Relaxed surfaces of Al23B50 (P-1)

Miller indices refer to the conventional cell with roughly a = 6.1 Å, b = 10.2 Å, c = 10.2 Å, alpha = 95.8°, beta = 96.8°, gamma = 95.7°. A slab's termination, or an adsorbate's site, needn't be the most stable one. Unless it was free, the lattice is the bulk crystal's, which may come from another functional.

A (12-2) slab with Al15 beyond the crystal's formula (Al84B150), relaxed in r2SCAN:
234
Lattice="13.6963 0 0 4.8941 14.1169 0 0 0 23.6198" pbc="T T F"
Al 5.865 1.161 6.936
Al 8.816 1.712 6.949
Al 6.863 3.935 6.937
Al 12.745 5.098 6.93
Al 10.743 7.333 6.941
Al 13.717 7.886 6.946
Al 11.726 10.166 6.915
Al 14.708 10.782 6.933
Al 12.776 13.045 6.892
Al 11.74 2.288 6.954
Al 1.01 2.839 6.956
Al 3.923 3.397 6.981
Al 4.909 6.177 7.034
Al 7.836 6.723 7.035
Al 17.606 11.362 6.994
Al 9.849 12.435 6.984
Al 18.569 14.083 6.98
Al 9.796 4.511 7.062
Al 1.961 5.629 7.104
B 12.078 0.583 8.545
B 10.446 1.144 8.533
B 15.324 7.342 8.54
B 4.575 7.904 8.524
B 7.519 8.469 8.535
B 10.46 9.033 8.536
B 15.008 9.047 8.5
B 4.246 9.601 8.514
B 7.198 10.16 8.534
B 5.56 10.728 8.527
B 8.496 11.289 8.52
B 14.359 12.436 8.542
B 8.174 12.997 8.519
B 6.537 13.563 8.528
B 4.587 0.017 8.563
B 9.144 0.018 8.554
B 1.315 1.147 8.556
B 4.262 1.711 8.575
B 2.621 2.271 8.569
B 7.187 2.265 8.631
B 13.056 3.391 8.586
B 11.426 3.964 8.639
B 11.095 5.648 8.623
B 3.273 6.774 8.565
B 12.401 6.78 8.58
B 6.21 7.337 8.588
B 9.153 7.904 8.552
B 12.092 8.469 8.62
B 13.377 9.608 8.616
B 16.313 10.161 8.562
B 10.134 10.727 8.561
B 13.055 11.294 8.624
B 11.443 11.87 8.624
B 15.984 11.875 8.58
B 5.24 12.427 8.604
B 17.289 13.003 8.595
B 11.122 13.566 8.639
B 7.514 0.581 8.654
B 13.382 1.717 8.668
B 5.567 2.838 8.691
B 10.123 2.844 8.666
B 8.499 3.391 8.65
B 2.292 3.967 8.685
B 5.235 4.514 8.652
B 14.357 4.528 8.652
B 3.596 5.077 8.692
B 8.164 5.078 8.658
B 6.532 5.639 8.679
B 9.473 6.199 8.664
B 14.021 6.206 8.656
Al 5.89 9.045 10.027
Al 6.887 11.839 10.023
Al 0.026 0.008 10.143
Al 2.939 0.57 10.083
Al 2.923 8.409 10.076
Al 8.798 9.59 10.11
Al 3.918 11.271 10.12
Al 9.763 12.411 10.138
Al 15.665 13.565 10.093
Al 5.865 1.154 10.215
Al 8.855 1.781 10.219
Al 11.704 2.333 10.202
Al 1.017 2.909 10.227
Al 12.73 5.095 10.223
Al 4.814 6.225 10.233
Al 7.88 6.743 10.228
Al 10.735 7.268 10.205
Al 13.779 7.841 10.189
Al 11.742 10.141 10.18
Al 14.701 10.72 10.217
Al 12.759 13.003 10.181
Al 3.866 3.453 10.262
Al 6.926 3.98 10.26
B 4.258 9.603 11.724
B 7.181 10.165 11.73
B 5.554 10.736 11.722
B 8.488 11.294 11.739
B 11.422 11.865 11.748
B 5.233 12.431 11.75
B 8.159 12.998 11.747
B 17.3 13.002 11.748
B 4.57 0.006 11.805
B 9.139 0.01 11.794
B 7.509 0.566 11.832
B 12.073 0.572 11.787
B 1.315 1.132 11.815
B 10.443 1.128 11.826
B 4.24 1.698 11.846
B 13.377 1.703 11.816
B 10.115 2.83 11.846
B 11.42 3.958 11.84
B 11.096 5.649 11.831
B 9.46 6.209 11.826
B 14.037 6.218 11.842
B 3.272 6.783 11.839
B 6.198 7.34 11.811
B 15.343 7.341 11.795
B 4.581 7.915 11.809
B 9.133 7.914 11.825
B 7.508 8.472 11.78
B 12.077 8.469 11.765
B 10.439 9.037 11.778
B 15.016 9.046 11.794
B 13.38 9.606 11.789
B 16.32 10.168 11.76
B 10.118 10.729 11.759
B 13.056 11.297 11.78
B 15.996 11.868 11.761
B 14.361 12.425 11.774
B 6.54 13.557 11.774
B 11.099 13.552 11.804
B 2.621 2.257 11.873
B 7.176 2.254 11.872
B 5.547 2.824 11.87
B 8.48 3.387 11.859
B 13.055 3.39 11.872
B 2.292 3.962 11.88
B 5.226 4.519 11.898
B 14.358 4.526 11.861
B 3.598 5.09 11.89
B 8.157 5.088 11.86
B 6.522 5.652 11.895
B 12.399 6.786 11.855
Al 11.717 2.253 13.439
Al 9.775 4.535 13.403
Al 12.734 5.115 13.44
Al 10.698 7.414 13.431
Al 13.741 7.987 13.415
Al 16.596 8.512 13.391
Al 5.966 9.03 13.387
Al 11.747 10.16 13.396
Al 17.55 11.275 13.359
Al 6.914 11.803 13.357
Al 9.763 12.346 13.392
Al 12.773 12.922 13.418
Al 15.621 13.474 13.401
Al 4.915 14.102 13.405
Al 2.947 0.568 13.537
Al 5.859 1.13 13.476
Al 8.812 1.69 13.527
Al 1.017 2.844 13.481
Al 6.861 3.984 13.5
Al 1.982 5.665 13.51
Al 7.857 6.847 13.543
Al 3.892 3.416 13.597
Al 4.89 6.211 13.593
B 4.247 9.617 14.941
B 7.184 10.178 14.928
B 8.488 11.288 14.935
B 5.213 12.417 14.928
B 12.068 0.558 14.966
B 13.354 1.69 14.981
B 7.187 2.252 15.025
B 5.54 2.828 15.016
B 8.493 3.38 15.04
B 13.033 3.385 14.996
B 11.421 3.961 14.996
B 11.1 5.647 15.004
B 12.384 6.787 15
B 4.569 7.918 15.032
B 12.075 8.475 15.04
B 10.455 9.049 14.963
B 15.003 9.057 14.956
B 13.381 9.607 14.996
B 16.313 10.177 14.962
B 5.545 10.742 14.968
B 10.12 10.728 14.968
B 13.05 11.291 14.981
B 11.42 11.864 15.033
B 15.977 11.865 14.97
B 14.353 12.411 14.953
B 17.29 12.99 14.988
B 6.518 13.544 15.045
B 11.094 13.538 14.952
B 7.504 0.555 15.075
B 1.299 1.122 15.057
B 10.438 1.12 15.066
B 4.243 1.692 15.092
B 2.605 2.259 15.101
B 10.117 2.82 15.078
B 2.284 3.967 15.1
B 5.22 4.527 15.093
B 14.342 4.528 15.059
B 3.581 5.096 15.086
B 8.163 5.095 15.058
B 6.534 5.654 15.105
B 9.468 6.208 15.12
B 14.016 6.222 15.083
B 3.261 6.786 15.084
B 6.205 7.351 15.095
B 15.323 7.351 15.068
B 9.152 7.914 15.08
B 7.506 8.481 15.055
B 8.158 12.985 15.05
B 9.465 14.109 15.064
B 14.03 14.112 15.087
Al 8.819 9.626 16.516
Al 5.907 1.172 16.64
Al 14.627 2.821 16.636
Al 6.87 3.893 16.626
Al 16.64 8.532 16.585
Al 5.871 9.078 16.586
Al 14.68 10.745 16.558
Al 6.856 11.859 16.639
Al 11.7 2.211 16.728
Al 9.768 4.473 16.686
Al 12.75 5.089 16.705
Al 10.759 7.369 16.674
Al 13.734 7.922 16.679
Al 11.731 10.158 16.69
Al 17.613 11.32 16.683
Al 9.77 12.416 16.663
Al 12.736 12.968 16.666
Al 15.66 13.543 16.671
Al 4.915 14.094 16.684

A (12-2) slab with Al beyond the crystal's formula (Al93B200), relaxed in r2SCAN:
293
Lattice="13.6963 0 0 4.8941 14.1169 0 0 0 26.8282" pbc="T T F"
Al 8.828 1.736 6.986
Al 11.756 2.318 7.039
Al 6.937 4.002 7.047
Al 12.713 5.103 7.001
Al 13.718 7.923 7.021
Al 12.785 12.934 7.044
Al 14.634 2.867 7.087
Al 9.831 4.527 7.084
Al 7.854 6.746 7.078
Al 10.761 7.296 7.053
Al 14.62 10.767 7.072
Al 15.591 5.647 7.196
B 5.553 2.834 8.52
B 5.232 4.518 8.494
B 3.602 5.099 8.492
B 3.275 6.789 8.514
B 11.1 13.558 8.541
B 4.567 0.013 8.563
B 9.148 0.011 8.585
B 7.512 0.577 8.566
B 12.073 0.576 8.556
B 1.305 1.138 8.602
B 10.445 1.136 8.559
B 4.25 1.701 8.56
B 13.372 1.707 8.625
B 2.616 2.268 8.55
B 7.191 2.263 8.551
B 2.286 3.961 8.576
B 6.53 5.654 8.594
B 6.205 7.34 8.575
B 15.319 7.361 8.567
B 4.568 7.925 8.565
B 9.145 7.911 8.598
B 7.511 8.471 8.585
B 12.073 8.475 8.586
B 10.445 9.036 8.558
B 15.005 9.039 8.597
B 4.247 9.597 8.599
B 13.367 9.605 8.633
B 7.184 10.166 8.615
B 16.303 10.171 8.582
B 5.549 10.729 8.614
B 10.11 10.725 8.58
B 8.49 11.287 8.603
B 11.421 11.857 8.57
B 15.988 11.868 8.588
B 5.224 12.431 8.617
B 14.363 12.436 8.641
B 8.16 12.997 8.604
B 17.299 12.999 8.591
B 6.531 13.558 8.619
B 10.119 2.846 8.682
B 8.508 3.405 8.675
B 13.046 3.413 8.685
B 11.419 3.964 8.692
B 14.339 4.533 8.711
B 8.181 5.085 8.698
B 11.097 5.649 8.695
B 9.472 6.198 8.7
B 14.011 6.213 8.7
B 12.399 6.774 8.666
B 13.046 11.291 8.663
Al 2.959 0.578 10.042
Al 5.853 1.144 10.024
Al 3.899 3.45 10.018
Al 4.803 6.207 10.03
Al 9.785 12.422 10.028
Al 2.943 8.412 10.077
Al 5.873 9.034 10.054
Al 8.811 9.616 10.123
Al 11.718 10.159 10.108
Al 3.918 11.295 10.054
Al 6.865 11.855 10.054
Al 15.689 13.562 10.094
Al 4.904 14.108 10.075
Al 8.83 1.759 10.187
Al 11.708 2.301 10.213
Al 1.034 2.883 10.21
Al 6.889 3.976 10.171
Al 7.856 6.761 10.204
Al 10.743 7.306 10.221
Al 13.774 7.871 10.219
Al 12.725 12.996 10.158
Al 12.735 5.092 10.281
Al 14.698 10.725 10.25
B 3.602 5.086 11.745
B 11.421 11.871 11.746
B 11.097 13.562 11.747
B 4.57 0.01 11.771
B 9.142 0.008 11.773
B 7.513 0.57 11.767
B 12.078 0.567 11.81
B 1.312 1.13 11.829
B 10.446 1.129 11.817
B 4.245 1.698 11.752
B 13.38 1.702 11.841
B 2.621 2.258 11.817
B 7.186 2.261 11.795
B 5.555 2.825 11.752
B 10.122 2.829 11.83
B 8.49 3.393 11.81
B 2.298 3.96 11.797
B 5.234 4.523 11.778
B 8.163 5.092 11.826
B 6.532 5.653 11.82
B 9.471 6.216 11.82
B 3.274 6.786 11.765
B 6.202 7.346 11.779
B 15.342 7.345 11.795
B 4.582 7.917 11.794
B 9.14 7.923 11.818
B 7.513 8.481 11.794
B 12.079 8.476 11.782
B 10.447 9.048 11.792
B 15.013 9.051 11.83
B 4.26 9.605 11.771
B 13.382 9.61 11.823
B 7.184 10.173 11.787
B 16.323 10.169 11.793
B 5.553 10.735 11.788
B 10.116 10.737 11.765
B 8.486 11.3 11.785
B 13.052 11.299 11.801
B 15.998 11.865 11.793
B 5.233 12.428 11.808
B 14.363 12.428 11.793
B 8.164 13.003 11.777
B 17.305 12.999 11.777
B 6.533 13.562 11.818
B 13.058 3.39 11.907
B 11.43 3.959 11.858
B 14.362 4.522 11.86
B 11.103 5.656 11.863
B 14.035 6.224 11.852
B 12.404 6.793 11.897
Al 5.872 1.109 13.353
Al 11.73 2.253 13.438
Al 3.91 3.393 13.363
Al 6.88 3.97 13.39
Al 9.787 4.532 13.368
Al 1.979 5.679 13.357
Al 4.888 6.252 13.384
Al 7.871 6.885 13.422
Al 10.714 7.433 13.428
Al 16.597 8.545 13.416
Al 5.952 9.07 13.41
Al 11.752 10.17 13.414
Al 17.552 11.27 13.418
Al 6.907 11.795 13.412
Al 9.756 12.332 13.376
Al 12.79 12.907 13.401
Al 15.633 13.456 13.406
Al 4.92 14.089 13.445
Al 2.935 0.545 13.471
Al 8.823 1.692 13.46
Al 1.004 2.83 13.465
Al 12.738 5.115 13.475
Al 13.748 8.009 13.452
B 5.552 2.834 14.921
B 11.1 13.547 14.931
B 4.575 0 14.977
B 9.139 0.008 15.008
B 7.507 0.568 14.965
B 12.078 0.57 15.008
B 10.447 1.132 15.002
B 4.248 1.701 14.968
B 13.376 1.7 15.05
B 2.615 2.263 15.031
B 7.18 2.264 14.971
B 10.12 2.831 15.018
B 8.488 3.394 14.999
B 2.293 3.966 15.011
B 11.424 3.963 15.033
B 5.23 4.521 14.987
B 3.601 5.094 14.999
B 8.164 5.094 15.011
B 6.531 5.656 15.018
B 3.274 6.779 15.01
B 4.575 7.913 15.02
B 9.141 7.913 15.036
B 7.506 8.476 15.035
B 10.452 9.041 15.027
B 15.018 9.04 15.043
B 4.255 9.606 15.04
B 7.181 10.171 15.035
B 16.32 10.168 15.041
B 10.122 10.731 15.005
B 8.491 11.29 14.998
B 13.057 11.292 15.036
B 11.425 11.865 15.046
B 15.991 11.859 15.035
B 5.226 12.424 15.034
B 14.364 12.418 15.01
B 8.162 12.995 15.034
B 17.302 12.995 15.049
B 1.311 1.137 15.083
B 13.055 3.398 15.076
B 14.365 4.525 15.077
B 11.097 5.653 15.061
B 9.468 6.215 15.055
B 14.039 6.213 15.057
B 12.407 6.778 15.082
B 6.199 7.341 15.051
B 15.34 7.337 15.052
B 12.083 8.47 15.082
B 13.389 9.604 15.063
B 5.548 10.736 15.057
B 6.533 13.555 15.064
Al 5.875 1.131 16.548
Al 3.88 3.341 16.619
Al 6.902 3.922 16.615
Al 9.78 4.465 16.641
Al 8.806 9.615 16.578
Al 9.73 12.47 16.609
Al 12.761 13.035 16.607
Al 15.648 13.58 16.624
Al 11.721 2.248 16.657
Al 7.815 6.778 16.734
Al 10.779 7.344 16.67
Al 11.786 10.182 16.72
Al 14.693 10.724 16.705
Al 0.11 0.016 16.798
Al 1.014 2.773 16.811
Al 12.757 5.08 16.804
Al 15.651 5.646 16.786
Al 4.904 6.232 16.754
Al 13.719 7.918 16.8
Al 2.943 8.486 16.774
Al 5.89 9.045 16.775
Al 3.935 11.306 16.774
Al 6.865 11.928 16.752
B 4.599 0.01 18.128
B 9.138 0.026 18.128
B 7.513 0.575 18.133
B 10.429 1.139 18.13
B 4.271 1.69 18.117
B 7.191 2.259 18.136
B 5.564 2.81 18.143
B 8.491 3.377 18.146
B 12.08 0.57 18.234
B 10.102 2.819 18.154
B 5.238 4.517 18.203
B 3.608 5.085 18.226
B 9.462 6.212 18.244
B 3.277 6.783 18.209
B 6.205 7.341 18.238
B 15.344 7.343 18.224
B 4.583 7.91 18.211
B 9.141 7.905 18.188
B 7.516 8.472 18.24
B 10.458 9.05 18.165
B 15.014 9.054 18.225
B 4.258 9.612 18.214
B 13.394 9.615 18.249
B 7.201 10.17 18.246
B 16.32 10.175 18.213
B 5.561 10.744 18.229
B 10.137 10.735 18.196
B 8.499 11.302 18.232
B 11.431 11.865 18.242
B 15.993 11.869 18.243
B 14.359 12.429 18.231
B 11.105 13.567 18.162
B 1.312 1.124 18.336
B 13.378 1.706 18.335
B 2.628 2.263 18.252
B 13.057 3.389 18.308
B 2.298 3.956 18.278
B 11.419 3.961 18.277
B 14.36 4.523 18.268
B 8.165 5.087 18.269
B 6.537 5.647 18.272
B 11.098 5.647 18.262
B 14.043 6.21 18.265
B 12.404 6.783 18.287
B 12.083 8.484 18.258
B 13.059 11.305 18.27
B 5.24 12.416 18.264
B 8.185 12.979 18.261
B 17.299 13 18.253
B 6.532 13.551 18.314
Al 3.019 0.576 19.632
Al 8.779 1.697 19.744
Al 3.976 3.356 19.741
Al 5.897 1.121 19.828
Al 11.672 2.221 19.781
Al 6.854 3.905 19.789
Al 9.782 4.488 19.842
Al 10.719 7.407 19.784
Al 8.884 9.573 19.756
Al 9.786 12.417 19.808
Al 12.743 13.044 19.776
Al 15.65 13.594 19.75

A (12-2) slab with Al27 beyond the crystal's formula (Al96B150), relaxed in r2SCAN:
246
Lattice="13.6963 0 0 4.8941 14.1169 0 0 0 30.0548" pbc="T T F"
Al 1.328 0.975 8.22
Al 5.369 12.646 8.19
Al 5.964 1.119 10.049
Al 17.525 11.274 10.042
Al 9.887 12.374 10.048
Al 3.172 0.531 10.062
Al 8.783 1.712 10.117
Al 11.631 2.287 10.087
Al 14.622 2.876 10.112
Al 4.029 3.418 10.084
Al 6.903 3.95 10.096
Al 12.706 5.103 10.129
Al 4.925 6.202 10.126
Al 7.863 6.775 10.144
Al 10.759 7.359 10.138
Al 13.735 7.92 10.136
Al 16.619 8.466 10.137
Al 5.913 8.97 10.082
Al 11.773 10.154 10.096
Al 7.014 11.777 10.095
Al 12.752 12.964 10.076
Al 15.56 13.552 10.076
Al 8.847 9.578 10.209
Al 14.67 10.722 10.21
Al 13.667 0.024 10.287
B 2.307 3.943 11.705
B 14.363 4.513 11.724
B 3.612 5.079 11.746
B 8.167 5.086 11.749
B 11.108 5.651 11.738
B 9.472 6.214 11.743
B 14.036 6.215 11.745
B 3.287 6.778 11.746
B 15.346 7.342 11.749
B 5.556 10.733 11.739
B 9.139 0.001 11.798
B 7.513 0.56 11.818
B 12.061 0.561 11.803
B 1.326 1.117 11.804
B 4.257 1.686 11.805
B 13.376 1.696 11.813
B 2.627 2.24 11.778
B 5.566 2.818 11.805
B 10.113 2.815 11.758
B 8.483 3.382 11.755
B 13.056 3.376 11.844
B 11.426 3.948 11.755
B 5.251 4.515 11.842
B 6.212 7.338 11.815
B 4.59 7.919 11.846
B 7.527 8.473 11.822
B 12.086 8.467 11.782
B 10.453 9.041 11.818
B 15.013 9.049 11.848
B 4.262 9.598 11.773
B 13.387 9.606 11.825
B 7.193 10.163 11.798
B 16.316 10.164 11.802
B 10.134 10.728 11.811
B 8.509 11.285 11.804
B 13.057 11.294 11.813
B 11.434 11.859 11.774
B 15.991 11.865 11.783
B 5.238 12.417 11.785
B 14.358 12.418 11.815
B 8.175 12.992 11.752
B 17.296 12.984 11.789
B 6.545 13.543 11.828
B 11.11 13.546 11.809
B 9.493 14.113 11.804
B 10.437 1.118 11.855
B 7.185 2.244 11.856
B 6.534 5.651 11.853
B 12.408 6.787 11.861
B 9.15 7.92 11.853
Al 9.794 4.529 13.292
Al 1.975 5.664 13.294
Al 5.889 1.109 13.416
Al 11.725 2.264 13.398
Al 1.006 2.832 13.383
Al 3.909 3.391 13.374
Al 6.89 3.962 13.397
Al 12.734 5.107 13.364
Al 4.893 6.23 13.408
Al 7.883 6.863 13.42
Al 10.723 7.41 13.404
Al 13.738 7.991 13.408
Al 16.591 8.529 13.4
Al 5.959 9.066 13.398
Al 11.752 10.168 13.409
Al 17.544 11.275 13.386
Al 6.921 11.799 13.395
Al 9.778 12.336 13.4
Al 12.789 12.913 13.413
Al 15.625 13.472 13.41
Al 4.928 14.094 13.437
Al 2.949 0.549 13.468
Al 8.822 1.691 13.472
B 4.577 0.011 15.015
B 7.511 0.578 15.029
B 12.082 0.575 15.019
B 1.316 1.14 15.031
B 10.45 1.137 15.035
B 4.256 1.704 15.015
B 13.38 1.71 15.004
B 2.624 2.267 15.005
B 7.185 2.271 15.022
B 5.556 2.841 14.978
B 10.129 2.837 15.005
B 8.497 3.399 15.004
B 13.063 3.398 15.005
B 2.299 3.97 14.995
B 11.436 3.967 14.983
B 5.23 4.526 15.023
B 14.368 4.526 15.009
B 3.602 5.092 15.023
B 8.166 5.098 15.005
B 11.101 5.652 15.003
B 14.036 6.217 15.032
B 3.27 6.782 15.046
B 12.408 6.782 15.032
B 4.575 7.91 15.05
B 7.509 8.471 15.05
B 10.453 9.038 15.032
B 15.014 9.042 15.05
B 13.382 9.605 15.039
B 7.188 10.172 15.02
B 16.322 10.168 15.024
B 5.555 10.733 15.036
B 10.127 10.731 15.026
B 8.491 11.292 15.003
B 13.06 11.298 15.039
B 15.995 11.865 15.014
B 5.232 12.423 15.017
B 14.364 12.424 15.019
B 8.168 13.001 15.035
B 17.3 13.002 15.038
B 6.537 13.56 15.041
B 11.107 13.555 14.992
B 9.147 0.017 15.052
B 6.537 5.656 15.051
B 9.472 6.211 15.05
B 6.202 7.341 15.071
B 15.339 7.338 15.06
B 9.141 7.909 15.051
B 12.082 8.468 15.077
B 4.258 9.599 15.051
B 11.425 11.871 15.062
Al 5.885 1.14 16.646
Al 3.9 3.318 16.647
Al 9.754 4.445 16.635
Al 12.744 5.078 16.647
Al 8.816 9.618 16.583
Al 11.749 10.199 16.639
Al 14.688 10.759 16.587
Al 17.604 11.332 16.618
Al 6.907 11.954 16.645
Al 9.743 12.513 16.641
Al 0.094 0.034 16.669
Al 11.678 2.243 16.657
Al 1.046 2.779 16.655
Al 6.914 3.898 16.651
Al 4.904 6.202 16.691
Al 10.747 7.346 16.657
Al 13.729 7.918 16.681
Al 16.632 8.476 16.671
Al 5.912 9.045 16.657
Al 12.754 13.089 16.655
Al 15.611 13.627 16.66
Al 1.967 5.645 16.76
Al 7.843 6.78 16.763
B 4.581 0.014 18.242
B 7.504 0.58 18.244
B 4.251 1.702 18.229
B 2.624 2.26 18.207
B 7.185 2.268 18.237
B 10.11 2.836 18.233
B 8.488 3.389 18.201
B 13.048 3.389 18.209
B 11.425 3.97 18.24
B 5.23 4.522 18.194
B 11.104 5.657 18.202
B 12.387 6.794 18.213
B 4.582 7.933 18.21
B 12.071 8.491 18.25
B 10.453 9.065 18.199
B 4.262 9.612 18.242
B 7.201 10.191 18.2
B 10.124 10.748 18.237
B 11.422 11.88 18.246
B 15.987 11.883 18.227
B 8.173 13.007 18.239
B 9.129 0.023 18.251
B 12.082 0.576 18.316
B 1.322 1.145 18.253
B 10.445 1.145 18.256
B 13.376 1.711 18.282
B 5.552 2.842 18.272
B 2.292 3.966 18.305
B 14.351 4.53 18.308
B 3.602 5.094 18.31
B 8.165 5.094 18.311
B 6.53 5.658 18.317
B 9.471 6.223 18.305
B 14.026 6.229 18.309
B 3.275 6.796 18.33
B 6.211 7.361 18.3
B 9.155 7.927 18.3
B 7.525 8.494 18.296
B 15.01 9.069 18.277
B 13.381 9.622 18.25
B 16.312 10.192 18.251
B 5.577 10.747 18.252
B 8.499 11.307 18.257
B 13.039 11.312 18.251
B 5.236 12.441 18.266
B 14.357 12.434 18.303
B 17.294 13.009 18.27
B 6.541 13.561 18.272
B 11.098 13.566 18.281
B 15.33 7.365 18.35
Al 2.968 0.586 19.845
Al 8.79 1.73 19.846
Al 3.971 11.285 19.767
Al 1.019 2.842 19.917
Al 3.903 3.389 19.919
Al 6.879 3.95 19.917
Al 9.775 4.533 19.911
Al 12.713 5.106 19.928
Al 4.932 6.206 19.926
Al 3.015 8.433 19.943
Al 8.854 9.596 19.938
Al 0.113 0.035 20.013
Al 5.864 1.155 19.959
Al 11.725 2.339 19.973
Al 10.735 7.358 19.959
Al 13.609 7.891 19.971
Al 6.007 9.021 19.968
Al 11.674 10.189 20.006
Al 14.466 10.777 19.993
Al 6.972 11.873 19.979
Al 9.78 12.461 19.979
Al 12.645 13.051 20.007
Al 15.518 13.649 19.96
Al 16.31 10.334 21.834
Al 17.162 12.78 21.864
